Relaxed structures from a DFT study of interstitial O in amorphous In-Ga oxide (In:Ga = 2:1)

They can include metastable forms and reference structures, such as a clean host or a free molecule. Learned potentials proposed many of the starting structures, and made any amorphous part.

A periodic cell (Ga24In48O109, charge -1, net moment 1 μB), relaxed in HSE06:
181
Lattice="13.109 0 0 0 13.109 0 0 0 13.109" pbc="T T T"
O 6.456 0.871 0.238
In 4.379 0.998 0.161
In 10.502 1.105 0.167
O 9.056 2.582 0.205
O 4.997 8.9 0.349
O 1.841 9.961 0.351
In 0.432 11.517 0.443
In 3.859 10.595 0.633
O 8.933 12.711 0.602
O 4.194 3.015 0.693
O 7.019 4.231 0.831
O 0.701 5.152 0.779
Ga 10.638 9.405 0.818
O 11.332 7.669 0.946
In 7.07 9.458 0.947
O 10.809 4.742 1.014
O 0.926 2.147 1.177
O 3.775 12.557 1.312
In 12.583 3.717 1.516
In 0.414 7.199 1.549
In 4.657 7.189 1.599
O 11.912 10.53 1.61
In 8.981 3.94 1.701
In 2.556 4.645 1.706
O 9.18 10.016 1.808
O 6.186 11.165 1.829
Ga 5.558 3.719 1.892
O 2.547 6.867 1.994
In 7.162 13.033 1.978
O 11.177 0.744 2.242
O 0.992 12.426 2.243
O 8.822 5.969 2.254
Ga 10.592 6.54 2.255
O 6.577 7.771 2.282
In 10.208 12.003 2.253
O 4.458 5.109 2.417
O 4.076 9.361 2.491
In 0.067 1.131 2.769
Ga 2.706 12.803 2.805
O 12.268 6.041 2.859
O 6.095 2.329 3
O 0.734 8.663 2.961
O 3.18 1.397 3.328
O 1.488 3.874 3.315
O 12.022 3.046 3.393
Ga 7.475 6.643 3.39
O 10.096 7.974 3.445
O 8.686 12.982 3.362
O 9.055 3.079 3.501
O 6.531 5.051 3.707
In 12.593 10.064 3.679
In 5.383 10.677 3.738
Ga 9.288 9.652 3.759
In 2.413 7.784 3.855
O 3.375 11.475 3.892
O 10.698 10.905 4.029
O 7.593 10.37 4.2
In 10.48 1.904 4.341
O 6.011 12.717 4.3
In 12.864 4.79 4.427
In 7.342 3.322 4.529
Ga 4.814 5.335 4.53
O 4.268 7.101 4.463
O 0.83 1.151 4.646
In 4.863 1.315 4.552
Ga 2.181 2.614 4.644
O 0.629 11.395 4.839
O 3.762 3.917 5.003
O 7.659 7.249 5.086
O 1.323 6.401 5.169
In 7.937 12.429 5.24
Ga 2.341 10.873 5.305
O 11.353 0.404 5.467
O 11.299 5.668 5.53
In 10.397 7.484 5.456
O 12.126 8.872 5.497
O 2.359 9.043 5.519
O 9.403 9.318 5.717
O 5.202 9.702 5.688
O 8.759 1.294 5.802
Ga 0.005 12.913 5.804
O 6.082 2.4 5.906
O 0.892 3.683 5.922
O 3.325 1.701 6.018
In 7.335 9.284 6.028
O 11.005 3.018 6.153
O 8.063 4.443 6.182
O 5.456 5.689 6.34
In 4.568 7.747 6.464
In 0.683 8.104 6.49
In 11.013 10.477 6.53
Ga 1.551 5.245 6.666
Ga 7.278 6.129 6.708
O 3.067 11.767 6.691
In 10.044 4.676 6.921
O 7.022 11.34 6.888
O 9.511 11.877 6.926
Ga 10.126 0.528 6.991
In 4.287 3.362 7.059
O 9.252 6.814 7.141
In 12.65 2.521 7.226
O 12.466 11.767 7.197
O 0.781 0.837 7.277
In 5.001 11.386 7.29
In 7.587 2.425 7.393
O 6.552 7.933 7.404
O 0.474 6.382 7.64
O 3.024 4.959 7.691
In 2.874 0.507 7.753
O 0.946 9.402 8.032
O 4.961 0.271 8.073
O 3.338 7.667 8.147
O 10.924 9.147 8.159
O 8.524 0.719 8.349
O 11.257 1.164 8.342
O 5.887 3.158 8.519
O 8.999 3.483 8.479
Ga 10.286 7.499 8.645
O 0.264 3.737 8.727
In 8.14 11.72 8.7
O 3.043 2.368 8.775
O 10.777 5.619 8.753
O 7.147 5.824 8.773
O 4.529 10.207 8.898
In 13.098 12.854 8.948
Ga 3.046 6.134 9.124
Ga 7.133 7.814 9.172
In 2.666 9.472 9.178
O 2.114 12.312 9.347
In 12.774 5.641 9.416
O 7.553 9.743 9.353
In 12.568 9.529 9.46
In 9.696 1.858 9.74
Ga 1.509 2.757 9.674
Ga 6.069 4.561 9.776
In 5.58 1.152 9.866
O 8.905 7.546 9.912
In 9.056 5.138 9.962
O 11.879 7.612 9.999
O 12.09 11.448 10.035
O 6.553 12.271 10.111
O 0.406 1.362 10.235
O 4.497 5.583 10.237
O 1.609 5.891 10.238
O 6.031 8.119 10.63
In 5.699 10.354 10.631
O 9.272 11.367 10.617
O 1.179 9.769 10.656
O 7.575 1.481 10.784
O 10.144 3.547 10.796
Ga 2.807 12.409 11.037
O 5.431 3.082 11.082
O 3.243 8.119 11.109
O 7.368 4.76 11.178
In 8.686 9.377 11.194
O 10.124 0.575 11.282
O 3.996 0.75 11.267
Ga 10.904 12.001 11.251
O 1.821 3.296 11.451
Ga 4.732 7.141 11.48
O 12.399 5.311 11.562
O 3.95 11.061 11.664
In 3.778 3.93 11.828
In 7.862 12.666 11.81
O 9.719 5.871 12.004
In 11.346 7.25 11.955
Ga 1.798 8.785 12.037
Ga 1.183 5.613 12.072
O 10.679 9.381 12.084
Ga 10.934 4.25 12.244
O 7.16 10.609 12.222
In 0.633 1.629 12.284
In 7.244 2.826 12.293
O 1.592 12.848 12.373
O 0.605 7.465 12.559
O 11.902 2.654 12.825
O 2.946 5.499 12.772
In 7.629 6.198 12.783
O 11.819 12.455 12.807
O 5.525 6.332 12.912
O 8.231 8.147 12.895

A periodic cell (Ga24In48O109, charge -2), relaxed in r2SCAN:
181
Lattice="13.109 0 0 0 13.109 0 0 0 13.109" pbc="T T T"
In 4.306 1.112 0.075
In 10.516 1.139 0.098
O 5.012 8.767 0.087
O 11.448 12.123 0.053
O 6.373 0.852 0.26
O 1.904 9.852 0.295
In 0.376 11.34 0.517
O 8.831 12.926 0.58
In 3.92 10.495 0.705
O 4.164 3.098 0.788
O 0.712 5.207 0.822
Ga 10.651 9.387 0.75
O 7.05 4.111 0.856
O 11.293 7.632 0.874
In 7.076 9.438 0.897
O 10.882 4.779 1.097
O 1.022 2.08 1.19
O 3.699 12.576 1.214
In 12.678 3.712 1.56
In 0.464 7.309 1.555
In 4.659 7.261 1.635
O 12.078 10.191 1.611
In 9.03 3.932 1.703
In 2.607 4.673 1.715
O 9.175 10.067 1.682
O 6.056 11.113 1.74
Ga 5.579 3.719 1.95
O 2.565 6.876 2.026
O 8.788 5.994 2.122
In 10.158 12.062 2.086
In 6.98 13.09 2.09
O 11.15 0.826 2.24
Ga 10.618 6.511 2.202
O 6.605 7.803 2.272
O 0.971 12.359 2.272
O 4.514 5.157 2.476
O 4.03 9.265 2.588
In 0.068 1.093 2.767
Ga 2.707 12.829 2.753
O 12.301 6.199 2.914
O 6.11 2.274 3.029
O 0.806 8.703 3.048
O 3.16 1.422 3.323
O 1.497 3.891 3.304
Ga 7.497 6.626 3.35
O 8.654 12.976 3.31
O 12.074 3.098 3.44
O 10.018 7.978 3.364
O 9.067 3.071 3.492
O 6.597 5.008 3.721
Ga 9.272 9.691 3.666
In 12.545 10.032 3.701
In 5.305 10.592 3.699
In 2.61 8.005 3.788
O 10.66 10.959 3.865
O 3.38 11.621 3.989
O 7.552 10.347 4.109
O 6.008 12.718 4.201
In 10.53 1.921 4.307
In 12.951 4.907 4.437
Ga 4.844 5.333 4.526
O 4.35 7.112 4.529
In 4.824 1.307 4.591
Ga 2.159 2.632 4.648
In 7.372 3.248 4.58
O 0.8 1.153 4.671
O 0.559 11.388 4.886
O 3.79 3.903 4.992
O 7.692 7.225 5.057
O 1.408 6.392 5.214
In 7.981 12.421 5.2
Ga 2.284 10.89 5.285
O 11.32 0.382 5.435
In 10.325 7.473 5.385
O 11.242 5.645 5.468
O 12.055 8.854 5.496
O 2.382 9.073 5.569
O 9.398 9.369 5.649
O 5.192 9.713 5.686
O 8.719 1.332 5.783
Ga 13.067 12.914 5.833
O 0.942 3.709 5.945
O 3.275 1.711 6.038
O 6.048 2.394 5.971
In 7.331 9.287 5.973
O 10.997 2.967 6.191
O 8.069 4.428 6.202
O 5.472 5.617 6.384
In 0.67 8.044 6.424
In 4.511 7.733 6.537
In 10.998 10.455 6.594
Ga 7.295 6.129 6.681
Ga 1.59 5.269 6.777
O 7.042 11.37 6.843
O 2.942 11.581 6.837
In 10.051 4.657 6.92
O 9.505 11.91 6.888
Ga 10.13 0.567 6.972
In 4.294 3.455 7.074
O 9.24 6.855 7.122
In 12.703 2.553 7.227
In 5.015 11.37 7.186
O 0.768 0.812 7.308
O 12.383 11.822 7.256
O 6.541 7.952 7.376
In 7.569 2.398 7.463
O 0.358 6.353 7.634
In 2.806 0.453 7.714
O 3.053 5.042 7.833
O 4.905 0.24 7.949
O 0.72 9.478 7.878
O 3.197 7.782 8.136
O 11.296 1.179 8.324
O 10.802 9.22 8.266
O 8.582 0.734 8.364
O 8.999 3.457 8.513
O 5.879 3.139 8.627
Ga 10.276 7.498 8.635
O 0.403 3.721 8.727
O 10.767 5.623 8.72
O 7.216 5.874 8.717
In 8.096 11.813 8.71
O 3.208 2.277 8.835
In 2.507 9.944 8.772
O 4.538 10.209 8.81
In 12.955 12.905 9.027
Ga 7.166 7.866 9.134
O 7.562 9.837 9.319
O 2.059 12.143 9.329
Ga 3.086 6.375 9.354
In 12.76 5.569 9.451
In 12.541 9.494 9.505
Ga 6.12 4.69 9.645
Ga 1.67 2.8 9.716
In 5.157 1.189 9.812
In 9.801 1.82 9.822
O 8.899 7.574 9.915
In 9.1 5.07 9.979
O 11.864 7.568 9.978
O 6.397 12.42 10.127
O 0.6 1.359 10.21
O 4.544 5.466 10.226
O 12.135 11.396 10.182
O 1.581 5.835 10.275
O 1.281 9.704 10.517
O 10.45 3.592 10.646
O 6.064 8.183 10.574
In 5.623 10.403 10.574
O 9.208 11.538 10.697
O 7.99 1.412 10.953
O 3.261 7.816 11.037
O 7.323 4.651 11.113
Ga 2.61 12.214 11.107
O 10.858 0.661 11.197
In 8.682 9.426 11.153
O 3.687 0.616 11.281
O 5.346 2.686 11.361
Ga 10.894 11.928 11.374
O 1.968 3.296 11.495
O 12.393 5.3 11.616
O 3.862 10.934 11.672
Ga 4.883 7.457 11.762
In 3.941 4.108 11.859
In 11.351 7.196 11.937
Ga 1.905 8.734 11.905
In 7.663 12.66 11.896
O 9.679 5.785 12.018
O 10.68 9.393 12.005
Ga 1.191 5.646 12.115
O 7.094 10.603 12.18
In 0.702 1.646 12.269
In 7.269 2.765 12.287
Ga 10.906 4.169 12.3
O 1.255 12.67 12.297
O 0.62 7.504 12.53
O 2.953 5.557 12.839
In 7.68 6.141 12.83
O 8.233 8.141 12.833
O 11.999 2.671 12.894
O 5.582 6.207 12.929
O 9.285 2.844 13.097

A periodic cell (Ga24In48O109, charge -2), relaxed in HSE06:
181
Lattice="13.109 0 0 0 13.109 0 0 0 13.109" pbc="T T T"
O 9.264 2.825 0.024
O 11.466 12.108 0.03
In 4.338 1.087 0.078
In 10.505 1.137 0.096
O 5.017 8.783 0.11
O 6.394 0.837 0.281
O 1.908 9.888 0.298
In 0.384 11.366 0.524
O 8.85 12.899 0.579
In 3.922 10.496 0.707
O 4.183 3.069 0.759
O 7.056 4.145 0.841
O 0.704 5.21 0.831
Ga 10.677 9.397 0.763
O 11.285 7.629 0.881
In 7.082 9.425 0.896
O 10.864 4.78 1.068
O 0.986 2.103 1.176
O 3.721 12.568 1.218
In 12.653 3.721 1.533
In 0.459 7.288 1.569
In 4.672 7.26 1.641
O 12.099 10.205 1.616
In 9.027 3.944 1.712
In 2.597 4.689 1.722
O 9.188 10.061 1.683
O 6.071 11.086 1.753
Ga 5.566 3.729 1.916
O 2.578 6.889 2.016
In 10.172 12.066 2.093
In 7.006 13.026 2.071
O 11.162 0.818 2.22
Ga 10.623 6.528 2.231
O 8.838 5.961 2.257
O 6.615 7.791 2.267
O 0.991 12.398 2.252
O 4.509 5.156 2.463
O 4.044 9.262 2.593
In 0.068 1.108 2.75
Ga 2.722 12.829 2.752
O 12.301 6.172 2.906
O 6.094 2.34 3.041
O 0.788 8.677 3.052
O 3.165 1.416 3.331
O 1.516 3.895 3.316
O 8.646 12.934 3.305
O 12.066 3.115 3.417
Ga 7.499 6.641 3.375
O 10.059 8.013 3.385
O 9.038 3.017 3.474
O 6.575 5.052 3.748
Ga 9.28 9.709 3.674
In 12.546 10.019 3.709
In 5.304 10.593 3.707
In 2.615 8.033 3.771
O 10.676 10.961 3.853
O 3.377 11.599 3.969
O 7.555 10.352 4.121
O 6.006 12.738 4.174
In 10.544 1.966 4.333
In 12.95 4.902 4.436
Ga 4.837 5.343 4.545
In 4.843 1.342 4.564
Ga 2.159 2.626 4.647
In 7.361 3.298 4.566
O 4.307 7.107 4.551
O 0.787 1.167 4.652
O 0.562 11.401 4.858
O 3.807 3.906 5.018
O 7.696 7.261 5.07
O 1.377 6.387 5.224
In 7.958 12.44 5.197
Ga 2.279 10.898 5.278
O 11.319 0.41 5.435
In 10.34 7.495 5.395
O 11.255 5.672 5.476
O 12.064 8.869 5.512
O 2.348 9.083 5.546
O 9.404 9.382 5.658
O 5.199 9.712 5.691
O 8.735 1.311 5.8
Ga 13.06 12.92 5.809
O 0.931 3.704 5.946
O 3.291 1.704 6.026
O 6.076 2.395 5.957
In 7.338 9.305 5.973
O 11.021 3.008 6.187
O 8.087 4.451 6.187
O 5.49 5.667 6.39
In 0.67 8.044 6.426
In 4.542 7.721 6.548
In 10.991 10.453 6.614
Ga 7.314 6.151 6.682
Ga 1.577 5.266 6.766
O 7.03 11.393 6.837
O 2.959 11.601 6.808
In 10.06 4.68 6.913
O 9.501 11.899 6.916
Ga 10.128 0.546 6.972
In 4.274 3.415 7.08
O 9.258 6.856 7.123
In 12.699 2.544 7.231
In 5.007 11.363 7.196
O 12.387 11.818 7.228
O 0.766 0.808 7.292
In 7.58 2.397 7.447
O 6.566 7.98 7.386
In 2.806 0.442 7.698
O 0.382 6.363 7.656
O 3.043 5.016 7.813
O 0.753 9.449 7.905
O 4.891 0.224 7.973
O 3.246 7.76 8.155
O 11.288 1.171 8.313
O 10.841 9.192 8.254
O 8.566 0.738 8.375
O 9.005 3.454 8.49
O 5.876 3.137 8.598
Ga 10.275 7.495 8.649
O 0.375 3.71 8.736
O 10.764 5.623 8.733
O 7.217 5.883 8.725
In 8.086 11.823 8.712
O 3.185 2.257 8.817
In 2.518 9.909 8.818
O 4.528 10.227 8.826
In 12.964 12.882 9.002
Ga 7.162 7.887 9.143
Ga 3.082 6.321 9.324
O 7.549 9.864 9.339
O 2.065 12.132 9.329
In 12.764 5.576 9.457
In 12.553 9.476 9.509
Ga 6.109 4.684 9.623
Ga 1.643 2.764 9.697
In 5.155 1.172 9.815
In 9.797 1.809 9.816
O 8.89 7.608 9.909
In 9.09 5.047 9.957
O 11.857 7.568 10.002
O 12.121 11.385 10.148
O 6.409 12.429 10.14
O 0.574 1.331 10.199
O 4.521 5.413 10.208
O 1.58 5.828 10.282
O 1.273 9.697 10.534
O 6.042 8.2 10.566
In 5.632 10.427 10.578
O 10.404 3.579 10.659
O 9.216 11.533 10.7
O 8.013 1.407 10.981
O 7.313 4.64 11.091
O 3.242 7.818 11.082
Ga 2.616 12.221 11.106
O 10.841 0.662 11.201
In 8.677 9.437 11.165
O 3.714 0.605 11.291
O 5.365 2.677 11.34
Ga 10.906 11.936 11.359
O 1.972 3.235 11.465
O 12.38 5.312 11.617
O 3.872 10.942 11.676
In 3.912 4.058 11.833
Ga 4.871 7.504 11.776
In 11.308 7.186 11.946
Ga 1.896 8.745 11.933
In 7.69 12.655 11.893
O 9.648 5.785 11.994
O 10.655 9.364 12.022
Ga 1.185 5.674 12.124
O 7.101 10.609 12.188
In 0.688 1.645 12.258
In 7.275 2.763 12.288
Ga 10.895 4.168 12.294
O 1.266 12.685 12.299
O 0.629 7.508 12.56
In 7.636 6.133 12.745
O 2.933 5.486 12.838
O 8.186 8.12 12.811
O 11.983 2.666 12.875
O 5.562 6.235 12.917

A periodic cell (Ga24In48O108), relaxed in r2SCAN:
180
Lattice="13.109 0 0 0 13.109 0 0 0 13.109" pbc="T T T"
O 9.264 2.842 0.015
In 10.47 1.14 0.076
O 5.023 8.773 0.114
O 11.38 11.939 0.077
In 4.196 0.997 0.228
O 6.297 0.839 0.252
O 1.842 9.678 0.346
In 0.374 11.319 0.474
O 8.761 12.961 0.604
O 4.165 3.028 0.699
O 6.995 4.038 0.841
Ga 10.697 9.29 0.759
In 3.873 10.432 0.754
In 7.082 9.459 0.901
O 0.539 5.495 1.03
O 11.335 7.515 0.999
O 1.024 1.999 1.137
O 10.893 4.721 1.249
In 0.591 7.797 1.323
O 3.557 12.459 1.289
In 12.762 3.689 1.53
O 12.32 9.874 1.491
O 9.225 10.039 1.639
In 8.952 3.888 1.73
In 4.74 7.311 1.721
In 2.506 4.879 1.772
O 6.109 11.161 1.772
Ga 5.499 3.665 1.886
O 2.624 7.032 1.925
O 8.654 5.961 1.959
In 10.081 12.005 1.987
In 6.991 0.059 2.122
O 11.143 0.712 2.155
Ga 10.518 6.383 2.224
O 0.89 12.225 2.325
O 6.628 7.934 2.388
O 4.475 5.123 2.465
O 3.998 9.309 2.649
In 0.048 1.051 2.726
Ga 2.622 12.795 2.874
O 6.154 2.275 2.993
O 3.245 1.408 3.236
O 1.417 3.856 3.239
O 0.665 8.45 3.244
O 9.569 7.875 3.312
O 8.765 0.005 3.358
O 12.042 2.884 3.356
Ga 7.614 6.748 3.393
O 9.109 3.194 3.585
O 6.613 5.106 3.722
Ga 9.258 9.697 3.67
In 12.654 10.098 3.652
In 5.337 10.603 3.708
O 10.729 10.907 3.707
In 2.57 7.902 3.824
O 11.401 6.021 3.854
In 10.319 1.627 4.039
O 3.411 11.652 4.096
O 7.591 10.408 4.152
O 6.085 12.729 4.189
O 1.004 0.97 4.541
In 12.839 4.596 4.497
Ga 4.838 5.309 4.471
O 4.341 7.087 4.516
In 4.876 1.299 4.562
Ga 2.245 2.579 4.584
In 7.352 3.349 4.578
O 3.832 3.819 4.893
O 0.597 11.327 4.973
O 1.347 6.292 5.2
O 7.592 7.182 5.191
In 10.492 7.454 5.178
In 8 12.391 5.217
Ga 2.336 10.83 5.341
O 11.525 0.836 5.548
O 12.098 8.848 5.459
O 2.424 9.004 5.599
O 9.452 9.311 5.607
O 5.236 9.708 5.703
O 8.845 1.385 5.822
Ga 0.024 12.937 5.806
O 6.112 2.359 5.926
O 1.076 3.559 5.89
O 3.345 1.661 6.008
O 11.472 3.857 6.043
In 7.376 9.23 6.003
O 8.04 4.459 6.25
O 5.325 5.522 6.382
In 0.689 7.981 6.443
In 4.453 7.772 6.526
In 11.028 10.374 6.623
O 9.594 11.912 6.584
Ga 7.085 6.037 6.694
Ga 1.528 5.174 6.776
O 9.751 6.773 6.945
O 7.108 11.313 6.909
O 2.962 11.482 6.917
Ga 10.186 0.497 6.966
In 4.299 3.46 7.032
In 12.667 2.529 7.116
In 9.941 4.636 7.102
In 5.069 11.312 7.248
O 12.273 11.92 7.206
O 0.804 0.801 7.275
O 6.504 7.89 7.412
In 7.559 2.279 7.464
O 0.197 6.249 7.54
In 2.846 0.424 7.669
O 2.989 4.978 7.843
O 4.947 0.194 7.94
O 0.658 9.475 7.852
O 3.113 7.734 8.112
O 11.273 1.305 8.265
O 10.766 9.253 8.347
O 8.633 0.598 8.367
O 5.878 3.099 8.541
O 8.971 3.36 8.532
O 0.421 3.686 8.635
Ga 10.377 7.461 8.634
O 7.175 5.787 8.711
In 2.48 9.976 8.701
O 3.216 2.21 8.832
O 4.527 10.137 8.846
In 8.012 11.767 8.824
O 10.72 5.54 8.879
In 12.979 12.882 8.99
Ga 7.133 7.772 9.165
Ga 3.072 6.32 9.35
O 2.073 12.17 9.323
In 12.758 5.487 9.444
O 7.533 9.776 9.361
In 12.539 9.463 9.545
Ga 1.645 2.745 9.646
Ga 6.07 4.549 9.73
In 5.098 1.179 9.806
In 9.799 1.773 9.84
O 8.909 7.5 9.841
O 11.894 7.515 9.961
In 9.06 5.054 10.074
O 0.534 1.34 10.167
O 12.121 11.39 10.157
O 6.333 12.377 10.164
O 4.511 5.429 10.257
O 1.545 5.825 10.278
O 1.305 9.762 10.481
O 6.074 8.117 10.626
In 5.576 10.323 10.631
O 10.377 3.535 10.718
O 9.186 11.482 10.751
O 8.003 1.362 10.989
O 5.4 2.844 11.133
O 3.285 7.755 11.051
Ga 2.619 12.209 11.1
O 10.892 0.618 11.224
O 7.317 4.682 11.175
In 8.671 9.35 11.156
O 3.711 0.604 11.359
O 1.918 3.214 11.43
Ga 10.881 11.886 11.367
O 12.386 5.235 11.66
O 3.78 10.866 11.713
In 3.836 4.012 11.845
Ga 4.891 7.399 11.812
Ga 1.959 8.751 11.806
In 7.581 12.628 11.933
In 11.349 7.137 11.953
O 10.69 9.239 12.015
Ga 1.097 5.682 12.139
O 9.697 5.753 12.107
In 0.657 1.619 12.214
O 7.069 10.575 12.187
In 7.217 2.735 12.277
O 1.229 12.638 12.27
Ga 10.858 4.14 12.361
O 0.569 7.556 12.361
O 8.206 8.116 12.841
O 11.981 2.661 12.918
O 2.797 5.428 12.854
In 7.666 6.113 12.939
O 5.549 6.203 13.042
